Relaxed surfaces of K2MnV2O7 (P-421m)

Miller indices refer to the conventional cell with roughly a = 8.5 Å, c = 5.5 Å. A slab's termination, or an adsorbate's site, needn't be the most stable one. Unless it was free, the lattice is the bulk crystal's, which may come from another functional.

A (001) slab (8 K, 4 Mn, 28 O and 8 V atoms), relaxed in r2SCAN+U:
48
Lattice="8.608 0 0 0 8.608 0 0 0 26.5012" pbc="T T F"
K 3.006 1.297 8.143
K 5.602 7.311 8.143
O 5.46 1.156 9.163
O 3.148 7.452 9.163
O 0.812 1.568 9.512
O 2.736 3.491 9.512
O 5.872 5.117 9.512
O 7.796 7.04 9.512
O 0 4.304 9.591
V 1.194 3.11 10.158
V 7.414 5.498 10.158
Mn 0 0 10.476
Mn 4.304 4.304 10.474
V 5.502 1.198 10.821
V 3.106 7.41 10.821
O 4.304 0 11.438
O 7.013 0.753 11.466
O 5.057 2.709 11.466
O 3.551 5.899 11.466
O 1.595 7.855 11.466
O 1.226 3.078 11.81
O 7.382 5.53 11.81
K 7.219 2.915 13.177
K 1.389 5.693 13.177
K 2.915 1.389 13.324
K 5.693 7.219 13.324
O 5.53 1.226 14.692
O 3.078 7.382 14.692
O 0.753 1.595 15.035
O 2.709 3.551 15.035
O 5.899 5.057 15.035
O 7.855 7.013 15.035
O 0 4.304 15.063
V 1.198 3.106 15.681
V 7.41 5.502 15.681
Mn 0 0 16.025
Mn 4.304 4.304 16.027
V 5.498 1.194 16.344
V 3.11 7.414 16.344
O 4.304 0 16.91
O 7.04 0.812 16.989
O 5.117 2.736 16.989
O 3.491 5.872 16.989
O 1.568 7.796 16.989
O 1.156 3.148 17.338
O 7.452 5.46 17.338
K 7.311 3.006 18.358
K 1.297 5.602 18.358

A (201) slab (16 K, 8 Mn, 56 O and 16 V atoms), relaxed in r2SCAN+U with the first 52 atoms held:
96
Lattice="8.608 0 0 0 14.0062 0 0 0 31.2332" pbc="T T F"
O 7.36 10.141 12.113
O 3.55 10.63 12.056
O 3.056 13.361 12.33
O 7.854 12.872 12.387
O 7.014 3.111 12.718
V 5.511 3.921 12.774
V 7.401 11.417 13.159
K 5.691 0.352 13.282
O 0.754 5.183 13.268
K 7.221 7.44 13.348
O 4.304 2.728 13.375
O 5.552 5.247 13.756
O 1.594 2.184 13.908
Mn 0 3.425 13.919
Mn 4.304 10.428 13.919
O 5.898 11.67 13.93
O 1.248 8.607 14.082
K 2.917 6.414 14.49
O 0 11.126 14.463
O 5.058 8.671 14.57
K 1.387 13.502 14.556
V 3.097 2.437 14.679
V 1.207 9.933 15.064
O 2.71 10.743 15.12
O 7.36 0.492 15.509
O 3.55 0.982 15.451
O 3.056 3.713 15.725
O 7.854 3.224 15.782
O 7.014 7.469 16.113
V 5.511 8.279 16.17
V 7.401 1.769 16.554
K 5.691 4.71 16.678
O 0.754 9.541 16.663
K 7.221 11.798 16.744
O 4.304 7.086 16.771
O 5.552 9.605 17.152
Mn 4.304 0.78 17.314
O 5.898 2.022 17.325
O 1.594 6.542 17.303
Mn 0 7.783 17.314
O 1.248 12.965 17.477
O 0 1.478 17.858
K 2.917 10.772 17.885
K 1.387 3.854 17.951
O 5.058 13.029 17.966
V 3.097 6.795 18.075
V 1.207 0.285 18.459
O 2.71 1.094 18.515
O 3.55 5.34 18.846
O 7.36 4.85 18.904
O 3.056 8.071 19.12
O 7.854 7.581 19.178
O 5.003 0.454 8.085
O 6.021 5.878 9.124
O 7.397 8.335 9.092
O 6.911 12.81 9.3
V 5.428 13.744 9.466
K 6.946 3.186 9.782
V 6.882 7.061 9.981
K 5.688 10.177 9.953
O 4.187 12.461 9.977
Mn 8.386 12.571 10.455
O 5.542 0.923 10.648
Mn 4.365 6.073 10.565
O 1.509 11.754 10.607
O 1.02 3.946 10.823
O 8.289 6.437 10.984
K 3.028 2.031 11.095
O 5.662 7.609 11.075
O 4.951 4.263 11.202
K 1.258 9.019 11.234
O 2.506 6.267 11.3
V 3.065 12.087 11.281
V 1.024 5.406 11.577
V 5.329 12.803 19.656
O 6.812 11.944 19.93
V 7.369 6.125 19.952
K 5.564 9.194 19.997
O 0.646 13.95 20.031
K 7.331 2.173 20.138
O 1.359 10.603 20.16
O 3.99 11.767 20.249
O 5.323 0.257 20.412
O 1.236 3.283 20.583
O 5.813 6.457 20.625
Mn 0.064 12.139 20.666
Mn 4.081 5.641 20.779
O 8.489 5.75 21.258
K 1.382 8.035 21.28
V 2.58 11.149 21.254
K 2.638 1.02 21.454
V 1.122 4.467 21.766
O 2.606 5.399 21.932
O 3.091 9.875 22.144
O 1.723 12.335 22.109
O 0.699 3.747 23.146
